Relaxed structures from a DFT study of the 180° domain wall on (11-20) in R3c LiNb0.250Ta0.750O3

They can include metastable forms and reference structures, such as a clean host or a free molecule. Learned potentials proposed many of the starting structures, and made any amorphous part.

The alloy with the wall at one place (44 Li, 11 Nb, 132 O and 33 Ta atoms), relaxed in r2SCAN+rVV10:
220
Lattice="9.1879 2.9539 -0.0001 -9.1879 5.9077 -0.0001 4.5953 1.4764 28.1411" pbc="T T T"
O -1.559 2.264 0.3
O 3.032 4.897 0.339
O -6.15 5.223 0.304
O -1.561 7.827 0.337
O 3.132 2.053 0.64
O -1.462 4.997 0.647
Ta 1.846 0.6 1.298
Ta -2.751 3.555 1.29
Li 0.232 3.59 1.314
Nb 4.101 3.592 1.255
Li 7.061 3.579 1.306
Li -4.37 6.532 1.304
Ta -0.463 6.524 1.275
Li 2.476 6.54 1.305
O 5.439 4.99 1.937
O 0.838 7.95 1.937
O 5.428 2.276 2.207
O 0.838 5.247 2.213
O 0.849 1.939 2.269
O -3.748 4.89 2.271
O -1.445 3.395 2.832
O -6.034 6.35 2.832
O 3.156 3.758 2.927
O -1.434 6.717 2.94
O 7.742 3.512 3.183
O 3.148 6.461 3.184
Ta -0.479 2.053 3.834
Li 2.513 2.084 3.841
Nb 6.37 2.063 3.819
Ta -5.07 5.003 3.837
Li -2.071 5.045 3.828
Li 4.789 5.005 3.835
Li 0.168 7.963 3.844
Ta 1.808 5.022 3.856
O 0.854 3.503 4.493
O -3.737 6.456 4.5
O 0.853 0.794 4.75
O -3.739 3.749 4.749
O 5.464 3.397 4.839
O 0.872 6.355 4.843
O 3.163 4.874 5.402
O -1.427 7.847 5.417
O -1.44 2.281 5.478
O -6.032 5.232 5.476
O 3.157 2.025 5.743
O -1.44 4.986 5.739
Ta 1.811 0.585 6.401
Ta -2.782 3.54 6.401
Li 0.198 3.545 6.392
Ta 4.105 3.541 6.407
Li 7.077 3.551 6.388
Li -4.398 6.506 6.405
Nb -0.525 6.521 6.386
Li 2.471 6.503 6.397
O 5.455 4.981 7.049
O 0.873 7.93 7.056
O 5.462 2.272 7.305
O 0.868 5.208 7.306
O 0.863 1.921 7.395
O -3.729 4.878 7.392
O -1.433 3.398 7.954
O 3.167 3.742 8.046
O -6.026 6.353 7.955
O -1.432 6.693 8.043
O 7.757 3.499 8.295
O 3.165 6.458 8.298
Ta -0.486 2.061 8.949
Li 2.5 2.077 8.945
Ta -5.077 5.017 8.947
Nb 1.776 5.027 8.937
Ta 6.399 2.077 8.967
Li -2.099 5.02 8.957
Li 4.758 5.024 8.966
Li 0.193 7.978 8.951
O 0.86 3.505 9.611
O -3.738 6.46 9.607
O 5.463 3.408 9.941
O 10.047 3.755 9.87
O 0.866 6.359 9.943
O 5.453 6.709 9.868
O 3.174 4.879 10.515
O -1.429 7.825 10.502
O 7.748 5.225 10.598
O 3.149 8.178 10.6
O 3.151 2.026 10.852
O -1.437 4.977 10.853
Nb 4.078 3.546 11.506
Li 7.057 3.534 11.51
Li 0.216 3.567 11.514
Li -4.365 6.52 11.521
Ta -0.489 6.487 11.516
Li 2.492 6.482 11.5
Ta 6.409 6.485 11.513
Ta 1.822 9.431 11.509
O 5.45 4.989 12.17
O 0.844 7.942 12.165
O 5.455 2.284 12.417
O 0.856 5.243 12.416
O 0.857 1.919 12.514
O -3.736 4.876 12.51
O -1.448 3.413 13.08
O 3.124 3.765 13.139
O -6.042 6.364 13.078
O -1.466 6.719 13.139
O 7.734 3.517 13.415
O 3.132 6.472 13.41
Li 2.535 2.1 14.046
Ta 8.744 5.032 14.046
Li -2.099 5.058 14.04
Li 4.798 5.058 14.047
Ta 6.416 2.098 14.074
Ta 1.828 5.054 14.093
Li 0.178 8.011 14.052
Nb 4.137 7.978 14.061
O 0.835 3.525 14.709
O -3.754 6.481 14.708
O 5.332 3.402 15.015
O 9.937 3.744 15.044
O 0.739 6.358 15.017
O 5.334 6.703 15.044
O 3.061 4.856 15.649
O 7.664 5.19 15.681
O -1.527 7.808 15.653
O 3.061 8.148 15.688
O 2.964 2.119 15.998
O -1.625 5.071 15.988
Ta 4.258 3.561 16.642
Ta -0.346 6.523 16.64
Li 3.654 6.491 16.649
Nb 6.595 6.488 16.619
Ta 1.969 9.448 16.615
Li 1.282 3.538 16.661
Li 8.196 3.539 16.66
Li -3.323 6.483 16.652
O 5.256 5.079 17.283
O 0.668 8.034 17.289
O 5.25 2.228 17.617
O 9.858 4.83 17.564
O 0.658 5.185 17.619
O 5.263 7.79 17.56
O 2.945 3.726 18.179
O -1.645 6.677 18.181
O 7.534 6.32 18.278
O 2.945 9.264 18.289
O 7.538 3.613 18.532
O 2.96 6.566 18.538
Li 3.589 2.079 19.177
Li -1.011 5.034 19.186
Nb 8.909 5.046 19.203
Ta 1.982 5.07 19.181
Li 5.927 5.066 19.182
Ta -2.608 8.019 19.188
Li 1.313 8.012 19.192
Ta 4.298 8.015 19.176
O 0.652 3.612 19.846
O -3.943 6.573 19.847
O 5.241 3.373 20.093
O 0.652 6.325 20.094
O 9.823 3.714 20.189
O 5.232 6.678 20.199
O 2.945 4.836 20.823
O 7.528 5.193 20.76
O -1.645 7.799 20.822
O 2.939 8.145 20.764
O 2.943 2.129 21.087
O -1.65 5.09 21.089
Ta 4.291 3.579 21.743
Li 8.222 3.571 21.742
Li -3.277 6.523 21.749
Li 3.619 6.518 21.734
Ta 6.586 6.528 21.739
Li 1.309 3.571 21.76
Ta -0.303 6.527 21.754
Nb 2.023 9.472 21.754
O 5.236 5.09 22.403
O 0.645 8.044 22.404
O 5.234 2.24 22.734
O 9.833 4.849 22.661
O 0.638 5.191 22.73
O 5.238 7.798 22.669
O 2.934 3.721 23.293
O -1.658 6.676 23.292
O 7.533 6.323 23.4
O 2.949 9.29 23.404
O 2.945 6.574 23.64
O 7.543 3.618 23.65
Li 3.611 2.12 24.309
Li 5.891 5.031 24.304
Li -0.962 5.059 24.291
Nb 2.01 5.063 24.301
Ta 8.884 5.067 24.292
Ta -2.604 8.016 24.297
Li 1.273 7.987 24.309
Ta 4.288 8.015 24.313
O 0.652 3.611 24.958
O -3.93 6.56 24.959
O 5.245 3.354 25.208
O 0.649 6.313 25.208
O 9.84 3.727 25.31
O 5.239 6.667 25.302
O 2.975 4.83 25.923
O 7.547 5.185 25.882
O -1.623 7.78 25.926
O 2.956 8.137 25.87
O 12.156 5.078 26.207
O 7.556 8.031 26.204
Li 1.31 3.54 26.832
Li 8.181 3.535 26.827
Li -3.277 6.488 26.845
Li 3.593 6.494 26.843
Nb 6.557 6.516 26.838
Ta 4.273 3.539 26.883
Ta -0.324 6.502 26.869
Ta 1.959 9.471 26.856
O 5.258 5.071 27.501
O 0.668 8.029 27.498
O 5.365 2.241 27.809
O 9.952 4.853 27.836
O 0.764 5.197 27.806
O 5.351 7.807 27.835

The alloy with the wall at one place (44 Li, 11 Nb, 132 O and 33 Ta atoms), relaxed in r2SCAN+rVV10:
220
Lattice="9.1879 2.9539 0 -9.1879 5.9077 0.0001 4.5965 1.4756 28.1419" pbc="T T T"
O -1.558 2.262 0.303
O 3.029 4.873 0.334
O -6.153 5.217 0.302
O -1.559 7.83 0.345
O 3.13 2.039 0.641
O -1.468 4.998 0.641
Ta 1.829 0.607 1.291
Nb -2.793 3.567 1.262
Li 0.188 3.572 1.309
Ta 4.12 3.568 1.265
Li 7.077 3.591 1.305
Li -4.4 6.533 1.311
Ta -0.455 6.509 1.278
Li 2.494 6.532 1.3
O 5.426 4.994 1.931
O 0.828 7.947 1.937
O 5.415 2.291 2.214
O 0.819 5.239 2.22
O 0.843 1.935 2.264
O -3.756 4.884 2.259
O -1.45 3.398 2.834
O -6.044 6.34 2.828
O 3.139 3.76 2.93
O -1.457 6.718 2.934
O 7.728 3.512 3.185
O 3.135 6.458 3.183
Nb -0.522 2.071 3.826
Li 2.479 2.073 3.839
Li -2.1 5.031 3.828
Li 4.791 5.011 3.845
Ta -2.797 7.958 3.842
Li 0.193 7.968 3.838
Ta -5.093 5.004 3.852
Ta 1.81 5.003 3.853
O 0.851 3.499 4.501
O -3.756 6.453 4.493
O 0.856 0.782 4.743
O -3.738 3.748 4.739
O 5.455 3.398 4.847
O 0.854 6.35 4.85
O 3.149 4.883 5.407
O -1.448 7.837 5.405
O -1.449 2.271 5.474
O -6.041 5.217 5.479
O 3.151 2.028 5.735
O -1.449 4.982 5.736
Nb 1.769 0.596 6.392
Ta -2.795 3.548 6.406
Li 0.178 3.545 6.391
Ta 4.095 3.537 6.394
Li 7.058 3.544 6.387
Li -4.45 6.507 6.402
Ta -0.501 6.499 6.382
Li 2.485 6.504 6.4
O 5.441 4.987 7.048
O 0.844 7.938 7.054
O 5.44 2.276 7.314
O 0.843 5.228 7.316
O 0.85 1.932 7.379
O -3.745 4.884 7.38
O -1.441 3.397 7.938
O -6.031 6.353 7.945
O 3.147 3.744 8.044
O -1.449 6.7 8.043
O 7.73 3.501 8.287
O 3.143 6.458 8.293
Li 2.495 2.056 8.936
Ta -5.094 5.013 8.938
Ta -0.506 2.05 8.955
Li -2.107 5.005 8.963
Nb 1.784 5.008 8.954
Li 4.772 5.035 8.957
Ta -2.786 7.958 8.953
Li 0.203 7.984 8.96
O 0.832 3.511 9.604
O -3.756 6.462 9.605
O 10.027 3.762 9.85
O 5.44 6.718 9.859
O 5.437 3.39 9.961
O 0.844 6.348 9.96
O 3.138 4.889 10.525
O -1.46 7.843 10.52
O 7.712 5.238 10.571
O 3.115 8.196 10.577
O 3.121 2.037 10.85
O -1.463 4.996 10.851
Li 0.148 3.585 11.492
Ta 4.122 3.554 11.495
Li 7.101 3.583 11.481
Ta 11.019 3.559 11.512
Li -4.404 6.538 11.48
Ta -0.476 6.509 11.512
Li 2.507 6.525 11.473
Nb 6.401 6.525 11.534
O 5.418 4.999 12.149
O 0.822 7.953 12.146
O 0.73 1.926 12.439
O 5.319 2.261 12.488
O -3.874 4.887 12.452
O 0.732 5.219 12.485
O -1.551 3.375 13.086
O 3.05 3.717 13.124
O -6.15 6.328 13.099
O -1.547 6.67 13.129
O 7.536 3.596 13.431
O 2.955 6.55 13.432
Li 3.595 2.059 14.085
Li -1.005 5 14.096
Ta 1.955 5.021 14.056
Li 5.905 5.011 14.099
Nb 8.871 5.018 14.065
Ta -2.646 7.981 14.062
Li 1.268 7.964 14.098
Ta 4.243 7.987 14.076
O 0.657 3.595 14.72
O -3.943 6.552 14.727
O 5.257 3.349 15.009
O 9.827 3.702 15.046
O 0.666 6.299 15.005
O 5.245 6.661 15.058
O 7.53 5.196 15.623
O 2.937 8.147 15.626
O 2.94 4.828 15.721
O -1.655 7.781 15.721
O 2.942 2.126 15.971
O -1.648 5.08 15.978
Li 1.29 3.58 16.631
Ta 4.273 3.587 16.639
Li 8.2 3.556 16.614
Li -3.293 6.539 16.629
Ta -0.318 6.538 16.633
Li 3.573 6.508 16.635
Ta 6.58 6.523 16.616
Nb 2.009 9.486 16.648
O 5.233 5.095 17.288
O 0.635 8.046 17.285
O 9.819 4.851 17.53
O 5.229 7.804 17.533
O 5.22 2.24 17.637
O 0.625 5.193 17.636
O 2.928 3.713 18.192
O -1.669 6.664 18.194
O 7.522 6.313 18.274
O 2.926 9.285 18.272
O 7.531 3.612 18.533
O 2.923 6.571 18.529
Li 3.603 2.092 19.187
Li -0.994 5.041 19.175
Li 5.902 5.039 19.19
Ta 8.879 5.048 19.176
Ta 1.977 5.053 19.182
Ta -2.611 8.003 19.18
Li 1.319 7.993 19.182
Nb 4.323 7.975 19.195
O 0.634 3.61 19.84
O -3.958 6.557 19.842
O 5.233 3.364 20.099
O 0.635 6.318 20.104
O 9.824 3.719 20.184
O 5.226 6.656 20.17
O 2.93 8.142 20.749
O 2.936 4.842 20.827
O 7.527 5.191 20.754
O -1.659 7.793 20.827
O 2.933 2.131 21.089
O -1.664 5.082 21.086
Li 1.305 3.568 21.744
Ta 4.279 3.575 21.744
Li 8.191 3.564 21.747
Li 3.623 6.52 21.741
Ta 1.992 9.467 21.729
Li -3.297 6.511 21.753
Ta -0.317 6.529 21.751
Nb 6.619 6.516 21.77
O 5.23 5.086 22.399
O 0.637 8.045 22.399
O 5.225 2.232 22.731
O 9.822 4.841 22.664
O 0.63 5.187 22.738
O 5.222 7.791 22.653
O 2.923 3.712 23.293
O -1.668 6.67 23.291
O 7.532 6.335 23.402
O 2.933 9.272 23.393
O 7.527 3.617 23.64
O 2.939 6.565 23.644
Li 3.595 2.101 24.296
Ta 6.567 2.109 24.288
Li 5.894 5.028 24.306
Nb 8.906 5.033 24.316
Li -0.996 5.064 24.308
Ta 1.985 5.055 24.29
Li 1.3 7.983 24.303
Ta 4.279 8.011 24.296
O 0.651 3.596 24.955
O -3.942 6.557 24.951
O 5.236 3.35 25.204
O 0.643 6.301 25.208
O 9.839 3.706 25.311
O 5.238 6.673 25.305
O 2.959 4.817 25.922
O 7.54 5.176 25.873
O -1.634 7.784 25.919
O 2.949 8.13 25.873
O 12.145 5.068 26.205
O 7.544 8.026 26.199
Li 1.31 3.523 26.834
Li 8.158 3.535 26.829
Li -3.283 6.484 26.833
Li 3.576 6.481 26.828
Ta 6.549 6.506 26.846
Ta 4.256 3.541 26.875
Nb -0.345 6.512 26.862
Ta 1.976 9.456 26.877
O 5.251 5.071 27.494
O 0.666 8.019 27.498
O 5.358 2.237 27.801
O 9.945 4.844 27.834
O 0.752 5.179 27.79
O 5.351 7.804 27.839

The alloy with the wall at one place (44 Li, 11 Nb, 132 O and 33 Ta atoms), relaxed in r2SCAN+rVV10:
220
Lattice="9.1879 2.9539 0 -9.1879 5.9077 0 4.5965 1.4754 28.1406" pbc="T T T"
O -1.559 2.265 0.302
O 3.032 4.875 0.328
O -6.155 5.219 0.301
O -1.558 7.832 0.34
O 3.13 2.04 0.639
O -1.469 4.999 0.639
Ta 1.829 0.608 1.286
Nb -2.792 3.569 1.255
Li 0.193 3.577 1.306
Ta 4.123 3.569 1.264
Li 7.078 3.591 1.303
Li -4.393 6.539 1.308
Ta -0.453 6.51 1.276
Li 2.496 6.532 1.296
O 5.425 4.998 1.928
O 0.826 7.951 1.934
O 5.419 2.295 2.208
O 0.821 5.242 2.213
O 0.841 1.936 2.267
O -3.757 4.886 2.262
O -1.452 3.4 2.836
O -6.048 6.344 2.829
O 3.136 3.761 2.922
O -1.461 6.717 2.926
O 7.731 3.517 3.182
O 3.136 6.465 3.177
Nb -0.52 2.076 3.822
Li 2.474 2.079 3.836
Ta -5.09 5.009 3.845
Li -2.104 5.035 3.822
Li 4.784 5.016 3.843
Ta -2.792 7.962 3.843
Li 0.185 7.974 3.841
Ta 1.814 5.008 3.851
O 0.85 3.505 4.498
O -3.759 6.459 4.492
O -3.743 3.754 4.742
O 0.855 0.791 4.751
O 5.456 3.407 4.833
O 0.855 6.359 4.837
O 3.155 4.885 5.389
O -1.441 7.836 5.389
O -1.448 2.274 5.482
O -6.042 5.219 5.484
O 3.144 2.029 5.728
O -1.458 4.981 5.728
Nb 1.783 0.58 6.389
Ta -2.789 3.537 6.4
Ta 4.1 3.53 6.386
Li 7.065 3.532 6.383
Li 0.208 3.556 6.389
Li -4.428 6.518 6.402
Ta -0.495 6.485 6.377
Li 2.485 6.488 6.395
O 5.432 4.994 7.043
O 0.835 7.946 7.05
O 5.436 2.287 7.298
O 0.836 5.24 7.303
O 0.841 1.927 7.394
O -3.752 4.877 7.391
O -1.461 3.414 7.957
O 3.123 3.768 8.013
O -6.047 6.369 7.961
O -1.472 6.724 8.014
O 7.718 3.52 8.288
O 3.123 6.476 8.291
Ta -0.465 2.074 8.938
Li 2.531 2.105 8.912
Ta -5.061 5.031 8.937
Li -2.091 5.058 8.922
Li 4.758 5.055 8.926
Li 0.18 8.005 8.932
Ta 6.421 2.088 8.958
Nb 1.812 5.049 8.967
O 0.823 3.524 9.588
O -3.763 6.475 9.586
O 5.325 3.396 9.893
O 9.922 3.743 9.92
O 0.727 6.356 9.899
O 5.323 6.7 9.924
O 3.049 4.85 10.533
O -1.541 7.81 10.533
O 7.649 5.188 10.561
O 3.052 8.148 10.567
O 2.952 2.119 10.873
O -1.635 5.072 10.869
Nb -2.616 3.539 11.5
Li 1.284 3.541 11.538
Li 8.186 3.537 11.542
Ta 4.25 3.558 11.513
Ta -7.226 6.491 11.493
Li -3.334 6.484 11.536
Ta -0.354 6.517 11.526
Li 3.632 6.487 11.528
O 5.244 5.076 12.163
O 0.656 8.035 12.165
O 0.66 1.879 12.435
O -3.938 4.836 12.441
O 5.239 2.224 12.498
O 0.649 5.183 12.499
O 2.936 3.722 13.06
O -1.656 6.677 13.061
O -1.669 3.362 13.156
O -6.255 6.309 13.166
O 7.527 3.61 13.411
O 2.948 6.563 13.415
Li 3.575 2.08 14.059
Ta 6.564 2.114 14.066
Li -1.023 5.028 14.067
Nb 8.905 5.043 14.075
Ta 1.978 5.065 14.061
Li 5.916 5.063 14.059
Li 1.303 8.015 14.074
Ta 4.285 8.013 14.062
O 0.639 3.614 14.723
O -3.956 6.571 14.727
O 5.232 3.37 14.979
O 0.643 6.323 14.975
O 9.809 3.715 15.062
O 5.224 6.677 15.076
O 7.52 5.186 15.638
O 2.927 8.141 15.64
O 2.933 4.838 15.705
O -1.66 7.792 15.705
O 2.932 2.134 15.967
O -1.657 5.087 15.973
Li 1.296 3.566 16.631
Ta 4.277 3.578 16.631
Li 8.219 3.565 16.616
Li -3.288 6.529 16.623
Ta -0.314 6.53 16.626
Li 3.596 6.519 16.628
Ta 6.583 6.514 16.612
Nb 2.021 9.47 16.644
O 5.223 5.096 17.282
O 0.627 8.047 17.279
O 9.816 4.853 17.534
O 5.228 7.809 17.539
O 5.225 2.243 17.62
O 0.631 5.195 17.618
O 2.928 3.721 18.18
O -1.668 6.672 18.181
O 7.516 6.32 18.278
O 2.923 9.294 18.279
O 7.527 3.617 18.532
O 2.92 6.577 18.526
Li 3.594 2.096 19.188
Li -1.003 5.044 19.175
Li 5.899 5.043 19.186
Ta 1.98 5.057 19.18
Ta 8.88 5.052 19.169
Ta -2.61 8.006 19.178
Li 1.313 7.998 19.18
Nb 4.322 7.979 19.192
O 0.634 3.617 19.834
O -3.957 6.564 19.838
O 5.229 3.365 20.091
O 0.632 6.32 20.096
O 9.82 3.724 20.184
O 5.223 6.66 20.171
O 2.938 4.846 20.821
O 7.525 5.194 20.755
O -1.657 7.797 20.821
O 2.928 8.144 20.751
O 2.931 2.136 21.087
O -1.666 5.087 21.084
Li 1.303 3.567 21.738
Ta 4.28 3.576 21.74
Li 8.195 3.57 21.742
Li -3.299 6.509 21.748
Ta -0.316 6.53 21.747
Li 3.626 6.524 21.738
Ta 1.991 9.469 21.726
Nb 6.618 6.517 21.766
O 5.229 5.087 22.396
O 0.636 8.046 22.397
O 5.227 2.234 22.727
O 9.82 4.845 22.662
O 0.633 5.189 22.733
O 5.22 7.794 22.651
O 2.925 3.715 23.289
O -1.667 6.673 23.288
O 7.53 6.338 23.4
O 2.931 9.275 23.392
O 7.527 3.619 23.637
O 2.939 6.568 23.642
Li 3.593 2.102 24.294
Ta 6.567 2.111 24.284
Li 5.896 5.032 24.304
Nb 8.905 5.036 24.313
Li -0.997 5.064 24.305
Ta 1.985 5.056 24.286
Li 1.301 7.986 24.301
Ta 4.278 8.014 24.293
O -3.943 6.561 24.947
O 0.65 3.6 24.952
O 5.236 3.354 25.202
O 0.643 6.304 25.205
O 9.839 3.71 25.307
O 5.237 6.676 25.303
O 2.958 4.821 25.921
O 7.538 5.178 25.869
O -1.634 7.788 25.917
O 2.948 8.133 25.869
O 12.145 5.072 26.202
O 7.544 8.03 26.196
Li 1.306 3.526 26.83
Li 8.158 3.54 26.827
Li -3.286 6.487 26.83
Li 3.578 6.486 26.825
Ta 6.551 6.51 26.844
Ta 4.256 3.546 26.87
Nb -0.346 6.517 26.857
Ta 1.977 9.46 26.875
O 5.25 5.073 27.492
O 0.665 8.021 27.495
O 5.356 2.241 27.799
O 9.945 4.846 27.828
O 0.75 5.183 27.788
O 5.351 7.806 27.834

The alloy with the wall at one place (44 Li, 11 Nb, 132 O and 33 Ta atoms), relaxed in r2SCAN+rVV10:
220
Lattice="9.1879 2.9539 0 -9.1879 5.9077 0 4.5965 1.4754 28.1406" pbc="T T T"
O -1.546 2.266 0.304
O 3.041 4.876 0.333
O -6.142 5.221 0.302
O -1.548 7.832 0.344
O 3.141 2.042 0.642
O -1.457 5 0.642
Ta 1.84 0.611 1.29
Nb -2.785 3.572 1.258
Li 0.201 3.577 1.308
Ta 4.132 3.572 1.266
Li 7.089 3.595 1.304
Li -4.387 6.537 1.31
Ta -0.444 6.513 1.278
Li 2.505 6.535 1.301
O 5.439 4.997 1.931
O 0.84 7.95 1.936
O 5.428 2.293 2.212
O 0.832 5.241 2.218
O 0.852 1.937 2.267
O -3.746 4.886 2.261
O -1.442 3.404 2.837
O -6.035 6.344 2.831
O 3.153 3.763 2.929
O -1.444 6.72 2.934
O 7.74 3.516 3.185
O 3.148 6.462 3.184
Nb -0.515 2.08 3.824
Li 2.49 2.082 3.839
Li -2.091 5.038 3.831
Li 4.799 5.014 3.845
Ta -2.784 7.964 3.841
Li 0.198 7.969 3.837
Ta -5.082 5.01 3.853
Ta 1.822 5.008 3.853
O 0.866 3.499 4.499
O -3.741 6.454 4.492
O 0.864 0.782 4.745
O -3.729 3.751 4.744
O 5.469 3.401 4.842
O 0.868 6.353 4.846
O 3.165 4.882 5.403
O -1.432 7.838 5.402
O -1.432 2.275 5.48
O -6.025 5.222 5.486
O 3.162 2.025 5.738
O -1.437 4.98 5.74
Nb 1.775 0.6 6.385
Li 0.197 3.546 6.388
Ta 4.108 3.538 6.396
Li 7.076 3.547 6.389
Ta -2.786 3.55 6.406
Li -4.428 6.509 6.397
Ta -0.487 6.501 6.383
Li 2.503 6.506 6.401
O 5.458 4.984 7.047
O 0.862 7.937 7.053
O 5.458 2.271 7.308
O 0.861 5.223 7.309
O 0.86 1.928 7.387
O -3.732 4.88 7.392
O -1.434 3.399 7.956
O 3.164 3.746 8.037
O -6.025 6.362 7.961
O -1.432 6.703 8.036
O 7.752 3.505 8.294
O 3.165 6.463 8.296
Li 2.501 2.076 8.94
Ta -5.095 5.036 8.94
Ta -0.494 2.064 8.962
Ta 6.41 2.064 8.955
Li -2.093 5.029 8.958
Nb 1.791 5.025 8.955
Li 4.755 5.02 8.95
Li 0.193 7.982 8.959
O 0.857 3.507 9.606
O -3.729 6.452 9.606
O 5.461 3.401 9.946
O 10.048 3.756 9.862
O 0.868 6.36 9.94
O 5.457 6.702 9.869
O 3.174 4.877 10.506
O -1.426 7.829 10.501
O 7.753 5.219 10.604
O 3.155 8.177 10.603
O 3.153 2.022 10.848
O -1.432 4.978 10.851
Ta 4.107 3.533 11.498
Li 7.088 3.535 11.503
Li 0.19 3.563 11.526
Li -4.376 6.519 11.509
Ta -0.488 6.488 11.514
Li 2.501 6.483 11.501
Nb 6.384 6.492 11.503
Ta 1.818 9.443 11.51
O 5.448 4.991 12.167
O 0.844 7.944 12.16
O 5.448 2.287 12.417
O 0.856 5.245 12.414
O 0.86 1.919 12.509
O -3.738 4.877 12.513
O -1.439 3.413 13.087
O 3.132 3.768 13.132
O -6.045 6.363 13.079
O -1.471 6.72 13.135
O 7.728 3.518 13.412
O 3.142 6.474 13.411
Li 2.492 2.105 14.038
Li -2.065 5.056 14.042
Ta 6.426 2.098 14.083
Ta 1.84 5.046 14.078
Nb 8.725 5.036 14.056
Li 4.785 5.056 14.052
Li 0.204 8.021 14.05
Ta 4.14 7.991 14.065
O 0.849 3.525 14.706
O -3.759 6.477 14.708
O 5.336 3.4 15.017
O 9.935 3.748 15.047
O 0.744 6.353 15.011
O 5.347 6.697 15.039
O -1.532 7.806 15.649
O 3.07 4.857 15.65
O 7.659 5.189 15.69
O 3.069 8.14 15.686
O 2.971 2.119 15.988
O -1.626 5.07 15.993
Li 8.244 3.534 16.646
Ta 4.255 3.564 16.642
Ta -0.332 6.515 16.633
Ta 6.568 6.493 16.613
Nb 1.99 9.453 16.621
Li 1.273 3.532 16.655
Li -3.303 6.494 16.658
Li 3.604 6.49 16.663
O 5.264 5.082 17.286
O 0.662 8.031 17.283
O 5.255 2.229 17.618
O 9.858 4.836 17.563
O 0.657 5.18 17.617
O 5.268 7.785 17.556
O 2.95 3.725 18.177
O -1.647 6.676 18.176
O 7.541 6.31 18.287
O 2.94 9.27 18.278
O 7.556 3.61 18.534
O 2.946 6.565 18.531
Li 3.585 2.076 19.182
Li -1.005 5.036 19.177
Ta 1.982 5.068 19.185
Li 5.908 5.061 19.194
Ta 8.888 5.061 19.183
Ta -2.604 8.019 19.18
Li 1.334 8.016 19.179
Nb 4.322 7.998 19.195
O 0.654 3.616 19.847
O -3.939 6.566 19.843
O 5.249 3.368 20.091
O 0.65 6.322 20.097
O 9.829 3.724 20.2
O 5.229 6.669 20.184
O 2.953 4.84 20.821
O 7.534 5.189 20.762
O -1.643 7.793 20.82
O 2.941 8.141 20.759
O 2.948 2.131 21.088
O -1.65 5.085 21.085
Li 1.32 3.569 21.745
Ta 4.29 3.577 21.743
Li 8.208 3.567 21.745
Li 3.644 6.523 21.735
Ta 2.001 9.47 21.73
Li -3.283 6.512 21.751
Ta -0.306 6.532 21.753
Nb 6.624 6.52 21.765
O 5.239 5.085 22.4
O 0.648 8.044 22.404
O 5.24 2.234 22.728
O 9.837 4.846 22.669
O 0.645 5.19 22.735
O 5.236 7.797 22.658
O 2.937 3.715 23.29
O -1.655 6.673 23.289
O 7.539 6.337 23.401
O 2.942 9.276 23.398
O 7.54 3.619 23.639
O 2.953 6.568 23.644
Li 3.603 2.103 24.297
Ta 6.577 2.113 24.287
Li 5.906 5.035 24.306
Nb 8.914 5.04 24.316
Li -0.987 5.063 24.307
Ta 1.997 5.059 24.289
Li 1.312 7.989 24.306
Ta 4.289 8.016 24.296
O 0.661 3.602 24.954
O -3.931 6.562 24.952
O 5.248 3.354 25.204
O 0.656 6.306 25.207
O 9.848 3.713 25.313
O 5.248 6.678 25.308
O 2.971 4.821 25.922
O 7.549 5.179 25.874
O -1.622 7.788 25.919
O 2.959 8.134 25.874
O 12.157 5.072 26.205
O 7.555 8.03 26.199
Li 1.319 3.526 26.832
Li 8.169 3.541 26.828
Li -3.274 6.488 26.834
Li 3.588 6.486 26.828
Ta 6.56 6.511 26.846
Ta 4.267 3.546 26.875
Nb -0.336 6.518 26.86
Ta 1.987 9.461 26.877
O 5.263 5.074 27.495
O 0.677 8.021 27.498
O 5.369 2.241 27.801
O 9.957 4.848 27.834
O 0.762 5.182 27.789
O 5.363 7.807 27.839
